Relaxed crystal structures

ScCu2C2 (P-3m1), relaxed in r2SCAN:
{"group": "P-3m1", "cell": {"a": 3.372, "c": 5.507}, "sites": [["Sc", "1a", 0, 0, 0], ["Cu", "2d", "1/3", "2/3", 0.6342], ["C", "2d", "1/3", "2/3", 0.2572]]}

YCu2C2 (I4/mmm), relaxed in r2SCAN:
{"group": "I4/mmm", "cell": {"a": 3.466, "c": 11.835}, "sites": [["Y", "2a", 0, 0, 0], ["Cu", "4e", 0, 0, 0.2885], ["C", "4e", 0, 0, 0.4448]]}

CeCu2Si2 (I4/mmm), no spin, relaxed in r2SCAN:
{"group": "I4/mmm", "cell": {"a": 4.067, "c": 9.751}, "sites": [["Ce", "2a", 0, 0, 0], ["Cu", "4d", 0, 0.5, 0.25], ["Si", "4e", 0, 0, 0.3788]]}
